Relaxed structures from a DFT study of CH2CH2OH adsorbed on Ir(111) precovered with 11.6 F per nm²

They can include metastable forms and reference structures, such as a clean host or a free molecule. Learned potentials proposed many of the starting structures, and made any amorphous part.

A slab (C2F12H5Ir96O), relaxed in rev-vdW-DF2 with the first 64 atoms held:
116
Lattice="10.9144 0 0 -5.4572 9.4522 0 0 0 27.5" pbc="T T F"
Ir 1.364 0.788 6
Ir 4.093 0.788 6
Ir 6.822 0.788 6
Ir 9.55 0.788 6
Ir 0 3.151 6
Ir 2.729 3.151 6
Ir 5.457 3.151 6
Ir 8.186 3.151 6
Ir -1.364 5.514 6
Ir 1.364 5.514 6
Ir 4.093 5.514 6
Ir 6.822 5.514 6
Ir -2.729 7.877 6
Ir 0 7.877 6
Ir 2.729 7.877 6
Ir 5.457 7.877 6
Ir 0 0 8.228
Ir 2.729 0 8.228
Ir 5.457 0 8.228
Ir 8.186 0 8.228
Ir -1.364 2.363 8.228
Ir 1.364 2.363 8.228
Ir 4.093 2.363 8.228
Ir 6.822 2.363 8.228
Ir -2.729 4.726 8.228
Ir 0 4.726 8.228
Ir 2.729 4.726 8.228
Ir 5.457 4.726 8.228
Ir -4.093 7.089 8.228
Ir -1.364 7.089 8.228
Ir 1.364 7.089 8.228
Ir 4.093 7.089 8.228
Ir 0 1.575 10.456
Ir 2.729 1.575 10.456
Ir 5.457 1.575 10.456
Ir 8.186 1.575 10.456
Ir -1.364 3.938 10.456
Ir 1.364 3.938 10.456
Ir 4.093 3.938 10.456
Ir 6.822 3.938 10.456
Ir -2.729 6.301 10.456
Ir 0 6.301 10.456
Ir 2.729 6.301 10.456
Ir 5.457 6.301 10.456
Ir -4.093 8.665 10.456
Ir -1.364 8.665 10.456
Ir 1.364 8.665 10.456
Ir 4.093 8.665 10.456
Ir 1.364 0.788 12.684
Ir 4.093 0.788 12.684
Ir 6.822 0.788 12.684
Ir 9.55 0.788 12.684
Ir 0 3.151 12.684
Ir 2.729 3.151 12.684
Ir 5.457 3.151 12.684
Ir 8.186 3.151 12.684
Ir -1.364 5.514 12.684
Ir 1.364 5.514 12.684
Ir 4.093 5.514 12.684
Ir 6.822 5.514 12.684
Ir -2.729 7.877 12.684
Ir 0 7.877 12.684
Ir 2.729 7.877 12.684
Ir 5.457 7.877 12.684
Ir 0.022 0.009 14.915
Ir 8.186 0.004 14.876
Ir -1.348 2.365 14.937
Ir 4.087 2.369 14.922
Ir 6.834 2.377 14.896
Ir 2.734 4.719 14.948
Ir 5.469 4.721 14.95
Ir -4.085 7.084 14.946
Ir -1.358 7.081 14.946
Ir 1.372 7.072 14.93
Ir 4.101 7.071 14.916
Ir -2.719 9.448 14.946
Ir 0 9.437 14.899
Ir 1.368 2.363 14.954
Ir -2.717 4.72 14.952
Ir 0.007 4.717 14.957
Ir 5.49 1.561 17.023
Ir 4.082 8.678 17.025
Ir 8.173 1.535 17.132
Ir -0.013 1.554 17.105
Ir 2.764 1.566 17.098
Ir -1.364 3.917 17.108
Ir 1.379 3.933 17.101
Ir 4.117 3.917 17.099
Ir 6.83 3.905 17.104
Ir -2.72 6.301 17.094
Ir 0.017 6.307 17.093
Ir 2.747 6.315 17.091
Ir 5.449 6.317 17.092
Ir -4.104 8.666 17.091
Ir -1.332 8.679 17.092
Ir 1.388 8.679 17.089
F 0.034 1.525 19.022
F 2.8 1.564 18.999
F -1.337 3.946 19.014
F 1.389 3.935 18.996
F 4.131 3.898 19.002
F 6.806 3.932 19.016
F -2.715 6.309 18.988
F 5.43 6.348 18.997
F 0.065 6.357 19.012
F 2.732 6.37 19.043
F -4.124 8.662 18.995
F -1.284 8.714 19.002
C 8.064 1.34 19.245
O 1.535 8.651 19.201
H 3.632 8.857 19.349
H 1.601 7.684 19.452
H 7.124 1.808 19.576
H 8.91 1.935 19.617
C 2.697 9.373 19.705
H 2.68 9.281 20.806

A slab (C2F12H5Ir96O), relaxed in rev-vdW-DF2 with the first 64 atoms held:
116
Lattice="10.9144 0 0 -5.4572 9.4522 0 0 0 27.5" pbc="T T F"
Ir 1.364 0.788 6
Ir 4.093 0.788 6
Ir 6.822 0.788 6
Ir 9.55 0.788 6
Ir 0 3.151 6
Ir 2.729 3.151 6
Ir 5.457 3.151 6
Ir 8.186 3.151 6
Ir -1.364 5.514 6
Ir 1.364 5.514 6
Ir 4.093 5.514 6
Ir 6.822 5.514 6
Ir -2.729 7.877 6
Ir 0 7.877 6
Ir 2.729 7.877 6
Ir 5.457 7.877 6
Ir 0 0 8.228
Ir 2.729 0 8.228
Ir 5.457 0 8.228
Ir 8.186 0 8.228
Ir -1.364 2.363 8.228
Ir 1.364 2.363 8.228
Ir 4.093 2.363 8.228
Ir 6.822 2.363 8.228
Ir -2.729 4.726 8.228
Ir 0 4.726 8.228
Ir 2.729 4.726 8.228
Ir 5.457 4.726 8.228
Ir -4.093 7.089 8.228
Ir -1.364 7.089 8.228
Ir 1.364 7.089 8.228
Ir 4.093 7.089 8.228
Ir 0 1.575 10.456
Ir 2.729 1.575 10.456
Ir 5.457 1.575 10.456
Ir 8.186 1.575 10.456
Ir -1.364 3.938 10.456
Ir 1.364 3.938 10.456
Ir 4.093 3.938 10.456
Ir 6.822 3.938 10.456
Ir -2.729 6.301 10.456
Ir 0 6.301 10.456
Ir 2.729 6.301 10.456
Ir 5.457 6.301 10.456
Ir -4.093 8.665 10.456
Ir -1.364 8.665 10.456
Ir 1.364 8.665 10.456
Ir 4.093 8.665 10.456
Ir 1.364 0.788 12.684
Ir 4.093 0.788 12.684
Ir 6.822 0.788 12.684
Ir 9.55 0.788 12.684
Ir 0 3.151 12.684
Ir 2.729 3.151 12.684
Ir 5.457 3.151 12.684
Ir 8.186 3.151 12.684
Ir -1.364 5.514 12.684
Ir 1.364 5.514 12.684
Ir 4.093 5.514 12.684
Ir 6.822 5.514 12.684
Ir -2.729 7.877 12.684
Ir 0 7.877 12.684
Ir 2.729 7.877 12.684
Ir 5.457 7.877 12.684
Ir 2.716 0.006 14.902
Ir 5.468 0.012 14.864
Ir 1.353 2.368 14.938
Ir 4.097 2.373 14.927
Ir 6.833 2.369 14.937
Ir 2.738 4.716 14.943
Ir -1.372 7.075 14.883
Ir 1.391 7.076 14.879
Ir 4.107 7.087 14.947
Ir 6.819 7.084 14.947
Ir 8.184 0.004 14.956
Ir 10.911 0.004 14.95
Ir 9.549 2.362 14.962
Ir 0.001 4.729 14.957
Ir 5.47 4.72 14.952
Ir 8.188 4.72 14.956
Ir 1.344 8.647 17.047
Ir -1.37 8.679 16.991
Ir 5.447 1.513 17.147
Ir 0.016 1.571 17.102
Ir 2.765 1.565 17.097
Ir 8.162 1.559 17.112
Ir 1.37 3.942 17.093
Ir 4.106 3.923 17.094
Ir 6.824 3.925 17.104
Ir -1.348 3.952 17.108
Ir -2.687 6.322 17.098
Ir 0.019 6.324 17.052
Ir 2.727 6.302 17.078
Ir 5.472 6.302 17.098
Ir -4.063 8.671 17.092
Ir 4.084 8.664 17.1
F 0.367 7.677 18.76
F 8.195 1.547 19.023
F 0.029 1.569 19
F 1.402 3.913 19.017
F 4.048 3.94 19.042
F -1.32 3.976 19.008
F 6.849 3.965 19.012
F 2.69 6.324 18.985
F 5.479 6.304 18.993
F -2.577 6.394 19.009
F -4.016 8.682 19.006
F 4.06 8.656 19
O 2.864 1.617 19.192
C 5.33 1.352 19.259
H 2.94 2.586 19.432
H 6.114 0.66 19.604
H 5.588 2.369 19.591
H -1.68 9.276 19.563
C 3.994 0.886 19.775
H 3.913 1.028 20.867

A slab (C2F12H5Ir96O), relaxed in rev-vdW-DF2 with the first 64 atoms held:
116
Lattice="10.9144 0 0 -5.4572 9.4522 0 0 0 27.5" pbc="T T F"
Ir 1.364 0.788 6
Ir 4.093 0.788 6
Ir 6.822 0.788 6
Ir 9.55 0.788 6
Ir 0 3.151 6
Ir 2.729 3.151 6
Ir 5.457 3.151 6
Ir 8.186 3.151 6
Ir -1.364 5.514 6
Ir 1.364 5.514 6
Ir 4.093 5.514 6
Ir 6.822 5.514 6
Ir -2.729 7.877 6
Ir 0 7.877 6
Ir 2.729 7.877 6
Ir 5.457 7.877 6
Ir 0 0 8.228
Ir 2.729 0 8.228
Ir 5.457 0 8.228
Ir 8.186 0 8.228
Ir -1.364 2.363 8.228
Ir 1.364 2.363 8.228
Ir 4.093 2.363 8.228
Ir 6.822 2.363 8.228
Ir -2.729 4.726 8.228
Ir 0 4.726 8.228
Ir 2.729 4.726 8.228
Ir 5.457 4.726 8.228
Ir -4.093 7.089 8.228
Ir -1.364 7.089 8.228
Ir 1.364 7.089 8.228
Ir 4.093 7.089 8.228
Ir 0 1.575 10.456
Ir 2.729 1.575 10.456
Ir 5.457 1.575 10.456
Ir 8.186 1.575 10.456
Ir -1.364 3.938 10.456
Ir 1.364 3.938 10.456
Ir 4.093 3.938 10.456
Ir 6.822 3.938 10.456
Ir -2.729 6.301 10.456
Ir 0 6.301 10.456
Ir 2.729 6.301 10.456
Ir 5.457 6.301 10.456
Ir -4.093 8.665 10.456
Ir -1.364 8.665 10.456
Ir 1.364 8.665 10.456
Ir 4.093 8.665 10.456
Ir 1.364 0.788 12.684
Ir 4.093 0.788 12.684
Ir 6.822 0.788 12.684
Ir 9.55 0.788 12.684
Ir 0 3.151 12.684
Ir 2.729 3.151 12.684
Ir 5.457 3.151 12.684
Ir 8.186 3.151 12.684
Ir -1.364 5.514 12.684
Ir 1.364 5.514 12.684
Ir 4.093 5.514 12.684
Ir 6.822 5.514 12.684
Ir -2.729 7.877 12.684
Ir 0 7.877 12.684
Ir 2.729 7.877 12.684
Ir 5.457 7.877 12.684
Ir 0.018 0.002 14.914
Ir 5.456 0.002 14.937
Ir 8.185 0.006 14.879
Ir 1.374 2.347 14.917
Ir -1.352 2.363 14.933
Ir 4.101 2.363 14.948
Ir 6.82 2.367 14.934
Ir -0.01 4.728 14.917
Ir 2.75 4.726 14.914
Ir -4.085 7.082 14.949
Ir -1.359 7.09 14.947
Ir 1.371 7.08 14.928
Ir 4.105 7.077 14.916
Ir -2.716 9.446 14.949
Ir 5.471 4.719 14.954
Ir 8.187 4.714 14.953
Ir 1.371 3.939 17.034
Ir 4.089 8.672 17.03
Ir 8.208 1.535 17.132
Ir 0.004 1.572 17.099
Ir 2.725 1.587 17.091
Ir 5.474 1.564 17.09
Ir -1.339 3.92 17.101
Ir 4.077 3.943 17.096
Ir 6.838 3.917 17.105
Ir -2.719 6.295 17.096
Ir 0.027 6.287 17.088
Ir 2.735 6.299 17.092
Ir 5.448 6.316 17.095
Ir -4.106 8.665 17.093
Ir -1.346 8.66 17.092
Ir 1.399 8.663 17.092
F 0.111 1.596 19.021
F 2.722 1.603 18.991
F 5.385 1.565 19
F -1.273 3.947 19.016
F 6.82 3.941 19.01
F 4.04 3.951 19
F -2.713 6.296 18.99
F 0.081 6.321 19.015
F 5.425 6.346 19
F -4.136 8.664 18.997
F -1.329 8.655 18.991
F 2.707 6.334 19.055
C 8.208 1.306 19.235
O 1.589 8.644 19.191
H 3.695 8.777 19.265
H 1.647 7.674 19.443
H 7.294 1.812 19.579
H 9.095 1.84 19.599
C 2.785 9.329 19.662
H 2.816 9.209 20.76

A slab (C2F12H5Ir96O), relaxed in rev-vdW-DF2 with the first 64 atoms held:
116
Lattice="10.9144 0 0 -5.4572 9.4522 0 0 0 27.5" pbc="T T F"
Ir 1.364 0.788 6
Ir 4.093 0.788 6
Ir 6.822 0.788 6
Ir 9.55 0.788 6
Ir 0 3.151 6
Ir 2.729 3.151 6
Ir 5.457 3.151 6
Ir 8.186 3.151 6
Ir -1.364 5.514 6
Ir 1.364 5.514 6
Ir 4.093 5.514 6
Ir 6.822 5.514 6
Ir -2.729 7.877 6
Ir 0 7.877 6
Ir 2.729 7.877 6
Ir 5.457 7.877 6
Ir 0 0 8.228
Ir 2.729 0 8.228
Ir 5.457 0 8.228
Ir 8.186 0 8.228
Ir -1.364 2.363 8.228
Ir 1.364 2.363 8.228
Ir 4.093 2.363 8.228
Ir 6.822 2.363 8.228
Ir -2.729 4.726 8.228
Ir 0 4.726 8.228
Ir 2.729 4.726 8.228
Ir 5.457 4.726 8.228
Ir -4.093 7.089 8.228
Ir -1.364 7.089 8.228
Ir 1.364 7.089 8.228
Ir 4.093 7.089 8.228
Ir 0 1.575 10.456
Ir 2.729 1.575 10.456
Ir 5.457 1.575 10.456
Ir 8.186 1.575 10.456
Ir -1.364 3.938 10.456
Ir 1.364 3.938 10.456
Ir 4.093 3.938 10.456
Ir 6.822 3.938 10.456
Ir -2.729 6.301 10.456
Ir 0 6.301 10.456
Ir 2.729 6.301 10.456
Ir 5.457 6.301 10.456
Ir -4.093 8.665 10.456
Ir -1.364 8.665 10.456
Ir 1.364 8.665 10.456
Ir 4.093 8.665 10.456
Ir 1.364 0.788 12.684
Ir 4.093 0.788 12.684
Ir 6.822 0.788 12.684
Ir 9.55 0.788 12.684
Ir 0 3.151 12.684
Ir 2.729 3.151 12.684
Ir 5.457 3.151 12.684
Ir 8.186 3.151 12.684
Ir -1.364 5.514 12.684
Ir 1.364 5.514 12.684
Ir 4.093 5.514 12.684
Ir 6.822 5.514 12.684
Ir -2.729 7.877 12.684
Ir 0 7.877 12.684
Ir 2.729 7.877 12.684
Ir 5.457 7.877 12.684
Ir 0.015 0.007 14.913
Ir 2.724 0.006 14.914
Ir 5.474 0.01 14.904
Ir 8.192 0.006 14.877
Ir -1.351 2.364 14.94
Ir 4.101 2.362 14.949
Ir 6.822 2.369 14.933
Ir 2.734 4.715 14.948
Ir -4.087 7.08 14.941
Ir -1.359 7.066 14.914
Ir 1.37 7.078 14.927
Ir 4.101 7.072 14.917
Ir 1.37 2.369 14.951
Ir 0.008 4.716 14.954
Ir 5.466 4.718 14.955
Ir 8.19 4.709 14.952
Ir -1.344 8.658 17.028
Ir 4.087 8.671 17.031
Ir 2.748 1.546 17.091
Ir 5.47 1.54 17.093
Ir 8.202 1.531 17.134
Ir -0.002 1.55 17.1
Ir -1.362 3.92 17.108
Ir 1.371 3.937 17.1
Ir 4.101 3.933 17.1
Ir 6.836 3.916 17.103
Ir -2.713 6.311 17.094
Ir 0.003 6.326 17.089
Ir 2.74 6.315 17.088
Ir 5.452 6.319 17.092
Ir -4.082 8.659 17.086
Ir 1.378 8.667 17.093
F 0.087 1.525 19.015
F 2.757 1.518 18.991
F 5.364 1.463 19.012
F 1.379 3.943 18.994
F 4.102 3.932 18.995
F 6.816 3.943 19.009
F -1.334 3.953 19.015
F -2.69 6.344 18.996
F 0.028 6.422 19.017
F 2.715 6.362 19.047
F 5.43 6.354 18.997
F -4.086 8.654 18.997
C 8.192 1.318 19.237
O 1.589 8.641 19.201
H 3.693 8.8 19.271
H 1.687 7.667 19.43
H 7.279 1.824 19.581
H 9.078 1.856 19.6
C 2.779 9.343 19.668
H 2.81 9.226 20.767
